Relaxed structures: P-4m2 InGaSb2(100) [zincblende (110)] on Fm-3m CaF2(110)

3 cells of InGaSb2(100) on 4 of CaF2(110), with [011] along [1-10]; the film is strained by −0.3% and −1.9% in the plane and +1.0% along its normal. The learned potential PET-MAD placed the film on the substrate, for up to three pairs of terminations. DFT then relaxed up to 6 Å on each side of the interface, with the rest of the substrate held and the rest of the film rigid, and the same atoms of each slab alone.

The strained slab of P-4m2 InGaSb2(100) [zincblende (110)] alone (15 Ga, 15 In and 30 Sb atoms), relaxed in r2SCAN+rVV10:
60
Lattice="7.6747 0 0 0 10.8537 0 0 0 34.56" pbc="T T F"
Sb 6.608 0.784 6.902
Sb 1.493 4.402 6.901
Sb 4.05 8.02 6.899
In 1.417 1.74 7.653
In 3.977 5.359 7.652
In 6.534 8.976 7.653
Ga 5.673 1.45 9.313
Ga 0.557 5.067 9.313
Ga 3.116 8.685 9.312
Sb 3.187 0.494 9.385
Sb 5.745 4.112 9.384
Sb 0.629 7.73 9.385
Sb 6.808 0.644 11.611
In 1.802 1.47 11.625
Sb 1.692 4.262 11.612
In 4.36 5.088 11.625
Sb 4.25 7.88 11.612
In 6.918 8.705 11.625
Sb 3.161 0.506 13.863
Ga 5.638 1.468 13.858
Sb 5.719 4.124 13.863
Ga 0.522 5.086 13.858
Sb 0.603 7.742 13.863
Ga 3.08 8.704 13.858
Sb 6.819 0.633 16.103
In 1.803 1.464 16.109
Sb 1.703 4.251 16.103
In 4.362 5.082 16.109
Sb 4.261 7.869 16.103
In 6.92 8.7 16.109
Ga 5.638 1.468 18.348
Ga 0.522 5.086 18.348
Ga 3.08 8.704 18.348
Sb 3.161 0.506 18.353
Sb 5.719 4.124 18.353
Sb 0.603 7.742 18.353
Sb 6.819 0.633 20.593
In 1.803 1.464 20.598
Sb 1.703 4.251 20.593
In 4.362 5.082 20.598
Sb 4.261 7.869 20.593
In 6.92 8.7 20.598
Sb 3.161 0.506 22.843
Ga 5.638 1.468 22.837
Sb 5.719 4.124 22.843
Ga 0.522 5.086 22.837
Sb 0.603 7.742 22.843
Ga 3.08 8.704 22.837
Sb 6.86 0.607 25.02
Sb 1.744 4.225 25.02
Sb 4.302 7.843 25.02
In 1.869 1.424 25.197
In 4.428 5.042 25.197
In 6.986 8.659 25.197
Ga 5.269 1.725 26.782
Ga 0.153 5.343 26.782
Ga 2.711 8.961 26.782
Sb 3.033 0.596 27.66
Sb 5.591 4.214 27.66
Sb 0.475 7.832 27.66

The interface (40 Ca, 80 F, 15 Ga, 15 In and 30 Sb atoms), relaxed in r2SCAN+rVV10:
180
Lattice="7.6747 0 0 0 10.8537 0 0 0 56" pbc="T T F"
F 0.003 1.426 7.547
F 3.84 1.426 7.547
F 0.003 6.853 7.547
F 3.84 6.853 7.547
F 0.003 4 7.555
F 3.841 4 7.555
F 0.003 9.427 7.555
F 3.841 9.427 7.555
Ca 1.921 2.713 7.735
Ca 5.759 2.713 7.735
Ca 1.921 8.14 7.735
Ca 5.759 8.14 7.735
Ca 0.001 0 9.406
Ca 3.839 0 9.406
Ca 0.001 5.427 9.406
Ca 3.839 5.427 9.406
F 1.921 1.349 9.51
F 5.758 1.349 9.51
F 1.921 4.078 9.511
F 5.758 4.078 9.511
F 1.921 6.775 9.51
F 5.758 6.775 9.51
F 1.921 9.505 9.511
F 5.758 9.505 9.511
F 0.001 1.355 11.393
F 3.839 1.355 11.393
Ca 1.919 2.713 11.429
Ca 5.757 2.713 11.429
F 0.001 4.071 11.394
F 3.839 4.071 11.394
F 0.001 6.782 11.393
F 3.839 6.782 11.393
Ca 1.919 8.14 11.429
Ca 5.757 8.14 11.429
F 0.001 9.498 11.394
F 3.839 9.498 11.394
Ca 0 0 13.323
Ca 3.837 0 13.323
F 1.919 1.357 13.323
F 5.756 1.357 13.323
F 1.919 4.07 13.323
F 5.756 4.07 13.323
Ca 0 5.427 13.323
Ca 3.837 5.427 13.323
F 1.919 6.784 13.323
F 5.756 6.784 13.323
F 1.919 9.497 13.323
F 5.756 9.497 13.323
F 0 1.357 15.242
F 3.837 1.357 15.242
Ca 1.919 2.713 15.242
Ca 5.756 2.713 15.242
F 0 4.07 15.242
F 3.837 4.07 15.242
F 0 6.784 15.242
F 3.837 6.784 15.242
Ca 1.919 8.14 15.242
Ca 5.756 8.14 15.242
F 0 9.497 15.242
F 3.837 9.497 15.242
Ca 0 0 17.16
Ca 3.837 0 17.16
F 1.919 1.357 17.16
F 5.756 1.357 17.16
F 1.919 4.07 17.16
F 5.756 4.07 17.16
Ca 0 5.427 17.16
Ca 3.837 5.427 17.16
F 1.919 6.784 17.16
F 5.756 6.784 17.16
F 1.919 9.497 17.16
F 5.756 9.497 17.16
F 0 1.357 19.079
F 3.837 1.357 19.079
Ca 1.919 2.713 19.079
Ca 5.756 2.713 19.079
F 0 4.07 19.079
F 3.837 4.07 19.079
F 0 6.784 19.079
F 3.837 6.784 19.079
Ca 1.919 8.14 19.079
Ca 5.756 8.14 19.079
F 0 9.497 19.079
F 3.837 9.497 19.079
F 1.921 1.351 20.981
F 5.754 1.355 21.005
F 1.917 4.068 21.002
F 5.764 4.073 20.985
Ca 0.002 5.428 20.97
Ca 3.84 5.429 20.959
F 1.919 6.783 21.005
F 5.758 6.786 21.005
F 1.92 9.49 21.008
F 5.754 9.493 21.003
Ca 0.002 10.849 20.962
Ca 3.836 10.848 20.968
F 0.034 1.36 22.868
F 3.803 1.354 22.882
Ca 5.757 2.714 22.95
F 3.858 4.061 22.856
F 7.668 4.058 22.888
F 3.843 6.793 22.884
F 7.673 6.782 22.898
F 3.843 9.486 22.897
F 7.668 9.481 22.881
Ca 1.924 2.705 22.958
Ca 1.917 8.132 22.987
Ca 5.76 8.138 22.986
Ca 3.854 5.422 24.643
Ca 0.004 -0.001 24.651
F 5.75 1.276 24.708
Ca 7.673 5.407 24.685
Ca 3.834 10.851 24.677
F 1.965 4.119 24.759
F 5.744 4.12 24.841
F 1.917 6.702 24.838
F 1.911 9.563 24.822
F 1.912 1.303 24.906
F 5.767 6.716 24.851
F 5.756 9.538 24.865
Sb 3.827 7.732 27.627
Sb 1.224 4.111 27.727
Sb 6.321 0.476 27.81
Ga 0.914 1.624 28.581
Ga 3.475 5.257 28.573
Ga 6.064 8.8 28.58
In 2.641 8.53 30.097
In 5.156 1.358 30.225
In 0.073 4.923 30.187
Sb 2.5 0.481 30.355
Sb 5.049 4.15 30.378
Sb 7.645 7.714 30.386
Sb 6.481 0.393 32.518
Sb 1.363 4 32.519
Sb 3.909 7.649 32.484
Ga 1.296 1.337 32.578
Ga 3.84 4.986 32.594
Ga 6.407 8.582 32.58
Sb 2.489 0.504 34.79
In 5.148 1.335 34.796
Sb 5.047 4.122 34.79
In 0.031 4.953 34.796
Sb 7.605 7.74 34.79
In 2.59 8.571 34.796
Sb 6.505 0.378 37.04
Ga 1.308 1.339 37.035
Sb 1.389 3.996 37.04
Ga 3.866 4.957 37.035
Sb 3.947 7.614 37.04
Ga 6.425 8.575 37.035
Sb 2.489 0.504 39.28
In 5.148 1.335 39.285
Sb 5.047 4.122 39.28
In 0.031 4.953 39.285
Sb 7.605 7.74 39.28
In 2.59 8.571 39.285
Sb 6.505 0.378 41.529
Ga 1.308 1.339 41.524
Sb 1.389 3.996 41.529
Ga 3.866 4.957 41.524
Sb 3.947 7.614 41.529
Ga 6.425 8.575 41.524
Sb 2.489 0.504 43.77
In 5.148 1.335 43.775
Sb 5.047 4.122 43.77
In 0.031 4.953 43.775
Sb 7.605 7.74 43.77
In 2.59 8.571 43.775
Sb 6.543 0.354 46.009
Sb 1.427 3.972 46.009
Sb 3.985 7.59 46.009
Ga 1.358 1.309 46.071
Ga 3.917 4.927 46.071
Ga 6.475 8.545 46.071
In 4.775 1.602 47.74
In 7.333 5.22 47.74
In 2.217 8.838 47.74
Sb 2.291 0.647 48.487
Sb 4.849 4.265 48.487
Sb 7.407 7.883 48.487

The strained slab of P-4m2 InGaSb2(100) [zincblende (110)] alone (15 Ga, 15 In and 30 Sb atoms), relaxed in r2SCAN+rVV10:
60
Lattice="7.6747 0 0 0 10.8537 0 0 0 34.56" pbc="T T F"
Sb 6.361 0.47 6.894
Sb 1.243 4.09 6.892
Sb 3.801 7.706 6.893
Ga 0.925 1.602 7.776
Ga 3.482 5.219 7.776
Ga 6.041 8.836 7.776
In 5.179 1.315 9.337
In 0.063 4.932 9.336
In 2.621 8.55 9.336
Sb 2.506 0.489 9.567
Sb 5.065 4.108 9.567
Sb 7.623 7.725 9.567
Sb 6.472 0.393 11.683
Sb 1.355 4.011 11.683
Sb 3.914 7.629 11.683
Ga 1.286 1.348 11.773
Ga 3.844 4.966 11.773
Ga 6.402 8.583 11.773
Sb 2.488 0.499 13.972
In 5.147 1.329 13.977
Sb 5.046 4.117 13.972
In 0.03 4.947 13.977
Sb 7.604 7.735 13.972
In 2.589 8.565 13.977
Sb 6.505 0.372 16.221
Ga 1.307 1.334 16.216
Sb 1.388 3.99 16.221
Ga 3.866 4.952 16.216
Sb 3.947 7.608 16.221
Ga 6.424 8.57 16.216
Sb 2.488 0.499 18.462
In 5.147 1.329 18.467
Sb 5.046 4.117 18.462
In 0.03 4.947 18.467
Sb 7.604 7.735 18.462
In 2.589 8.565 18.467
Sb 6.505 0.372 20.711
Ga 1.307 1.334 20.706
Sb 1.388 3.99 20.711
Ga 3.866 4.952 20.706
Sb 3.947 7.608 20.711
Ga 6.424 8.57 20.706
Sb 2.488 0.499 22.951
In 5.147 1.329 22.957
Sb 5.046 4.117 22.951
In 0.03 4.947 22.957
Sb 7.604 7.735 22.951
In 2.589 8.565 22.957
Sb 6.543 0.349 25.191
Sb 1.426 3.967 25.191
Sb 3.985 7.585 25.191
Ga 1.357 1.304 25.253
Ga 3.916 4.921 25.253
Ga 6.474 8.539 25.253
In 4.774 1.596 26.922
In 7.333 5.214 26.922
In 2.216 8.832 26.922
Sb 2.29 0.641 27.669
Sb 4.848 4.259 27.669
Sb 7.407 7.877 27.669
